Relaxed surfaces of Sb2MgO6 (P42/mnm)

Miller indices refer to the conventional cell with roughly a = 4.7 Å, c = 9.2 Å. A slab's termination, or an adsorbate's site, needn't be the most stable one. Unless it was free, the lattice is the bulk crystal's, which may come from another functional.

A (110) slab (8 Mg, 48 O and 16 Sb atoms), relaxed in r2SCAN+rVV10:
72
Lattice="6.5805 0 0 0 9.2527 0 0 0 26.8013" pbc="T T F"
O 0 0 7.038
O 0 3.008 7.056
O 0 6.245 7.056
Mg 0 4.626 8.147
Sb 0 1.567 8.22
Sb 0 7.686 8.22
O 2.056 1.603 8.337
O 4.525 1.603 8.337
O 2.056 7.65 8.337
O 4.525 7.65 8.337
O 2.066 4.626 8.368
O 4.515 4.626 8.368
Mg 3.29 0 8.571
Sb 3.29 3.067 8.639
Sb 3.29 6.185 8.639
O 0 0 9.548
O 0 3.009 9.705
O 0 6.244 9.705
O 3.29 3.06 10.547
O 3.29 6.193 10.547
O 3.29 0 10.572
Mg 0 0 11.592
O 1.319 1.579 11.735
O 5.262 1.579 11.735
Sb 0 3.073 11.651
O 1.259 4.626 11.731
O 5.321 4.626 11.731
Sb 0 6.18 11.651
O 1.319 7.674 11.735
O 5.262 7.674 11.735
Sb 3.29 1.538 11.863
Mg 3.29 4.626 11.905
Sb 3.29 7.714 11.863
O 3.29 0 13.105
O 3.29 3.026 13.14
O 3.29 6.227 13.14
O 0 0 13.696
O 0 3.026 13.661
O 0 6.227 13.661
Sb 0 1.538 14.939
Mg 0 4.626 14.897
Sb 0 7.714 14.939
O 1.972 1.579 15.066
O 4.609 1.579 15.066
O 2.031 4.626 15.071
O 4.55 4.626 15.071
O 1.972 7.674 15.066
O 4.609 7.674 15.066
Mg 3.29 0 15.209
Sb 3.29 3.073 15.15
Sb 3.29 6.18 15.15
O 0 0 16.229
O 0 3.06 16.254
O 0 6.193 16.254
O 3.29 3.009 17.096
O 3.29 6.244 17.096
O 3.29 0 17.253
Mg 0 0 18.23
Sb 0 3.067 18.162
Sb 0 6.185 18.162
O 1.224 4.626 18.433
O 5.356 4.626 18.433
O 1.234 1.603 18.464
O 5.346 1.603 18.464
O 1.234 7.65 18.464
O 5.346 7.65 18.464
Sb 3.29 1.567 18.581
Sb 3.29 7.686 18.581
Mg 3.29 4.626 18.654
O 3.29 3.008 19.746
O 3.29 6.245 19.746
O 3.29 0 19.764

A (100) slab (6 Mg, 36 O and 12 Sb atoms), relaxed in r2SCAN+rVV10:
54
Lattice="4.6531 0 0 0 9.2527 0 0 0 27.7988" pbc="T T F"
O 1.694 2.949 6.971
O 1.694 6.304 6.971
O 1.438 0 7.134
Mg 2.249 4.626 7.933
Sb 2.203 1.553 8.079
Sb 2.203 7.7 8.079
O 3.305 0 8.797
O 3.35 3.006 8.913
O 3.35 6.247 8.913
O 0.912 4.626 9.517
O 0.944 1.564 9.558
O 0.944 7.689 9.558
Mg 4.593 0 10.422
Sb 4.628 3.081 10.399
Sb 4.628 6.172 10.399
O 3.666 1.591 11.303
O 3.723 4.626 11.267
O 3.666 7.662 11.303
O 1.348 3.041 11.831
O 1.348 6.212 11.831
O 1.384 0 11.87
Sb 2.289 1.551 12.735
Mg 2.294 4.626 12.734
Sb 2.289 7.702 12.735
O 3.191 0 13.607
O 3.229 3.037 13.641
O 3.229 6.216 13.641
O 0.903 1.59 14.157
O 0.865 4.626 14.192
O 0.903 7.663 14.157
Mg 4.62 0 15.065
Sb 4.616 3.075 15.064
Sb 4.616 6.178 15.064
O 3.71 4.626 15.928
O 3.674 1.585 15.967
O 3.674 7.667 15.967
O 1.397 0 16.531
O 1.339 3.035 16.495
O 1.339 6.218 16.495
Sb 2.301 1.545 17.4
Mg 2.266 4.626 17.377
Sb 2.301 7.707 17.4
O 3.271 3.063 18.241
O 3.271 6.19 18.241
O 3.239 0 18.281
O 1.023 1.62 18.886
O 1.023 7.632 18.886
O 0.979 4.626 19.001
Sb 4.53 3.073 19.719
Sb 4.53 6.179 19.719
Mg 4.576 0 19.866
O 3.765 4.626 20.665
O 4.021 1.678 20.828
O 4.021 7.575 20.828

A (201) slab (10 Mg, 60 O and 20 Sb atoms), relaxed in r2SCAN+rVV10:
90
Lattice="4.6531 0 0 0 19.0815 0 0 0 27.745" pbc="T T F"
O 1.757 5.771 7.12
Mg 2.434 4.024 7.896
O 1.437 8.659 7.927
O 3.498 2.375 7.989
Sb 2.211 6.953 8.487
O 1.688 11.537 8.477
O 3.411 5.41 8.991
O 0.951 3.659 9.181
Sb 2.193 9.935 9.248
O 1.673 14.73 9.238
O 3.316 8.277 9.548
Sb 4.447 1.967 9.552
Mg 2.241 12.909 9.829
O 3.675 0.244 9.909
O 0.986 6.607 9.948
O 1.417 17.548 10.046
Sb 0.022 4.936 10.393
O 3.338 11.114 10.403
Sb 2.177 15.826 10.644
O 1.359 1.47 10.66
O 0.938 9.577 10.688
O 3.7 3.253 10.823
O 3.319 14.212 11.131
Mg 4.594 7.884 11.167
Sb 2.29 18.844 11.219
O 0.893 12.516 11.364
O 3.689 6.14 11.63
O 3.237 17.122 11.734
O 1.368 4.589 11.756
Sb 4.609 10.828 11.88
Mg 2.265 2.78 12.129
O 0.914 15.465 12.071
O 3.647 9.178 12.418
O 3.193 0.996 12.53
O 1.385 7.52 12.579
Sb 4.596 13.816 12.567
O 0.898 18.569 12.668
Sb 2.304 5.804 13.003
O 3.695 12.111 13.071
Mg 4.594 16.805 13.231
O 1.326 10.451 13.277
O 3.215 4.104 13.437
O 0.837 2.41 13.47
Sb 2.271 8.807 13.827
O 3.646 15.058 13.781
Sb 4.597 0.682 13.918
O 1.319 13.512 13.964
O 0.888 5.385 14.308
O 3.164 7.078 14.275
Mg 2.268 11.765 14.514
O 3.653 18.119 14.468
Sb 4.631 3.685 14.742
O 1.368 16.459 14.674
O 3.225 10.001 15.077
O 3.711 1.969 15.166
O 0.866 8.493 15.215
Sb 2.269 14.754 15.178
O 1.32 0.31 15.327
Mg 4.592 6.709 15.616
O 3.241 13.106 15.674
Sb 2.283 17.742 15.865
O 3.695 4.899 15.989
O 0.91 11.449 16.011
O 1.362 3.348 16.115
O 3.22 16.054 16.381
Sb 4.617 9.726 16.526
Mg 2.267 1.605 16.578
O 0.992 14.358 16.614
O 1.373 6.235 16.922
O 3.685 8.019 17.085
Sb 4.504 12.744 17.101
O 3.264 18.993 17.057
O 1.012 17.456 17.342
Sb 2.348 4.553 17.352
O 3.743 11.023 17.699
O 3.312 2.881 17.797
O 1.348 9.245 17.836
Mg 4.567 15.661 17.916
O 0.99 1.212 18.197
Sb 2.12 7.521 18.193
O 4 13.84 18.507
Sb 4.519 18.636 18.497
O 3.277 5.83 18.563
O 1.085 4.078 18.754
Sb 4.537 2.535 19.258
O 4.015 17.033 19.268
O 3.763 0.83 19.818
Mg 0.108 5.465 19.849
O 1.172 7.114 19.756
O 4.084 3.718 20.625

A (101) slab (6 Mg, 36 O and 12 Sb atoms), relaxed in r2SCAN+rVV10:
54
Lattice="4.6531 0 0 0 10.3569 0 0 0 27.0124" pbc="T T F"
O 1.762 4.912 7.093
O 3.486 1.406 7.26
Mg 2.428 3.046 7.504
O 1.438 7.577 8.452
Sb 4.449 0.711 8.71
O 0.939 2.43 8.684
Sb 2.205 5.79 8.679
O 3.693 9.303 8.726
O 3.386 4.158 8.871
O 1.37 0.003 9.698
Sb 2.296 8.59 9.909
O 0.961 5.153 10.017
O 3.249 6.808 10.039
Sb 0.012 3.434 10.141
O 3.706 1.691 10.227
O 0.899 8.015 11.261
Mg 2.268 0.974 11.416
O 1.38 2.82 11.389
Mg 4.613 6.191 11.452
O 3.193 9.5 11.455
O 3.709 4.359 11.61
O 0.832 0.335 12.644
O 1.399 5.535 12.774
Sb 4.602 8.908 12.751
Sb 2.306 3.757 12.86
O 3.21 1.997 12.963
O 3.673 7.18 12.97
O 0.884 3.085 14.05
O 1.347 8.259 14.042
Sb 4.632 1.326 14.152
O 3.725 9.904 14.239
Sb 2.275 6.531 14.261
O 3.158 4.748 14.368
O 1.382 0.723 15.403
O 3.706 2.263 15.623
Mg 4.595 4.108 15.596
O 0.867 5.939 15.558
Mg 2.287 9.248 15.561
O 3.226 7.425 15.752
O 1.38 3.392 16.785
Sb 2.339 1.648 16.872
O 0.923 8.631 16.973
O 3.288 10.286 16.996
Sb 4.623 6.85 17.104
O 3.696 5.08 17.314
O 1.06 0.925 18.142
O 3.266 2.653 18.329
Sb 2.123 4.371 18.302
O 1.366 6.137 18.287
Sb 4.532 9.65 18.333
O 3.764 7.862 18.561
Mg 0.102 2.037 19.508
O 1.16 3.676 19.752
O 4.088 0.171 19.919

A (001) slab (8 Mg, 48 O and 16 Sb atoms), relaxed in r2SCAN+rVV10:
72
Lattice="4.6531 0 0 0 9.3063 0 0 0 32.8255" pbc="T T F"
O 1.539 3.269 7.19
O 3.115 6.037 7.19
Mg 0 4.653 7.318
O 0.93 0.963 8.668
O 3.723 8.343 8.668
Sb 2.17 2.452 8.754
O 3.759 3.696 8.816
O 0.894 5.611 8.816
Sb 2.484 6.854 8.754
Sb 0 0 10.093
O 3.229 1.422 10.101
O 1.424 7.884 10.101
O 1.418 3.308 10.317
Sb 0 4.653 10.327
O 3.235 5.998 10.317
O 0.881 0.874 11.71
O 3.772 8.432 11.71
Mg 2.347 2.285 11.799
O 3.779 3.741 11.845
O 0.874 5.566 11.845
Mg 2.306 7.021 11.799
Sb 0 0 13.273
O 3.249 1.395 13.367
O 1.412 3.253 13.387
Sb 0 4.653 13.386
O 3.241 6.054 13.387
O 1.404 7.912 13.367
O 0.919 0.92 14.785
O 3.734 8.387 14.785
Sb 2.324 2.317 14.863
O 3.734 3.719 14.855
O 0.919 5.587 14.855
Sb 2.329 6.989 14.863
Mg 0 0 16.374
O 3.21 1.437 16.41
O 1.443 3.216 16.416
O 3.21 6.09 16.416
O 1.443 7.869 16.41
Mg 0 4.653 16.452
O 0.919 0.934 17.97
Sb 2.329 2.336 17.963
O 3.734 3.734 18.04
O 0.919 5.573 18.04
Sb 2.324 6.97 17.963
O 3.734 8.372 17.97
Sb 0 0 19.44
O 3.241 1.4 19.439
O 1.412 7.906 19.439
O 1.404 3.258 19.459
O 3.249 6.048 19.459
Sb 0 4.653 19.552
O 0.874 0.913 20.981
Mg 2.306 2.368 21.027
Mg 2.347 6.938 21.027
O 3.779 8.394 20.981
O 3.772 3.779 21.116
O 0.881 5.527 21.116
Sb 0 0 22.498
O 3.235 1.345 22.508
O 1.418 7.961 22.508
O 1.424 3.231 22.724
Sb 0 4.653 22.732
O 3.229 6.075 22.724
O 0.894 0.958 24.01
O 3.759 8.349 24.01
Sb 2.484 2.201 24.071
Sb 2.17 7.105 24.071
O 3.723 3.69 24.158
O 0.93 5.616 24.158
Mg 0 0 25.508
O 3.115 1.384 25.636
O 1.539 7.923 25.636

A (110) slab (12 Mg, 72 O and 24 Sb atoms), relaxed in r2SCAN+rVV10 with the first 36 atoms held:
108
Lattice="6.5805 0 0 0 9.2527 0 0 0 33.3818" pbc="T T F"
O 0 3.037 13.741
O 0 6.216 13.741
O 0 0 13.792
Mg 3.29 0 15.046
Sb 0 1.551 15.046
O 1.985 1.589 15.046
O 4.596 1.589 15.046
Sb 3.29 3.075 15.046
Mg 0 4.626 15.046
O 2.037 4.626 15.046
O 4.544 4.626 15.046
Sb 3.29 6.177 15.046
Sb 0 7.702 15.046
O 1.985 7.664 15.046
O 4.596 7.664 15.046
O 0 0 16.299
O 0 3.037 16.351
O 0 6.216 16.351
O 3.29 3.037 17.031
O 3.29 6.216 17.031
O 3.29 0 17.083
Mg 0 0 18.336
O 1.305 1.589 18.336
Sb 3.29 1.551 18.336
O 5.275 1.589 18.336
Sb 0 3.075 18.336
O 1.253 4.626 18.336
Mg 3.29 4.626 18.336
O 5.327 4.626 18.336
Sb 0 6.177 18.336
O 1.305 7.664 18.336
Sb 3.29 7.702 18.336
O 5.275 7.664 18.336
O 3.29 0 19.589
O 3.29 3.037 19.641
O 3.29 6.216 19.641
O 0 0 7.087
O 0 3.01 7.105
O 0 6.243 7.105
Mg 0 4.626 8.202
Sb 0 1.568 8.27
O 2.056 1.6 8.333
O 4.524 1.6 8.333
O 2.066 4.626 8.346
O 4.514 4.626 8.346
Sb 0 7.685 8.27
O 2.056 7.653 8.333
O 4.524 7.653 8.333
Mg 3.29 0 8.532
Sb 3.29 3.067 8.605
Sb 3.29 6.185 8.605
O 0 0 9.6
O 0 3.007 9.759
O 0 6.245 9.759
O 3.29 0 10.527
O 3.29 3.06 10.513
O 3.29 6.192 10.513
Mg 0 0 11.673
Sb 0 3.074 11.721
Sb 0 6.178 11.721
Sb 3.29 1.538 11.81
O 1.32 1.577 11.76
O 5.26 1.577 11.76
O 1.261 4.626 11.764
Mg 3.29 4.626 11.846
O 5.319 4.626 11.764
O 1.32 7.675 11.76
Sb 3.29 7.715 11.81
O 5.26 7.675 11.76
O 3.29 0 13.045
O 3.29 3.035 13.076
O 3.29 6.218 13.076
O 0 0 20.337
O 0 3.035 20.306
O 0 6.218 20.306
Mg 0 4.626 21.536
Sb 0 1.538 21.572
O 1.97 1.577 21.622
O 4.611 1.577 21.622
O 2.029 4.626 21.618
O 4.551 4.626 21.618
Sb 0 7.715 21.572
O 1.97 7.675 21.622
O 4.611 7.675 21.622
Mg 3.29 0 21.708
Sb 3.29 3.074 21.661
Sb 3.29 6.178 21.661
O 0 0 22.854
O 0 3.06 22.869
O 0 6.192 22.869
O 3.29 3.007 23.622
O 3.29 6.245 23.622
O 3.29 0 23.782
Sb 0 3.067 24.776
Sb 0 6.185 24.776
Mg 0 0 24.85
O 1.234 1.6 25.049
O 5.346 1.6 25.049
O 1.224 4.626 25.036
O 5.357 4.626 25.036
O 1.234 7.653 25.049
O 5.346 7.653 25.049
Sb 3.29 1.568 25.112
Sb 3.29 7.685 25.112
Mg 3.29 4.626 25.18
O 3.29 0 26.295
O 3.29 3.01 26.277
O 3.29 6.243 26.277
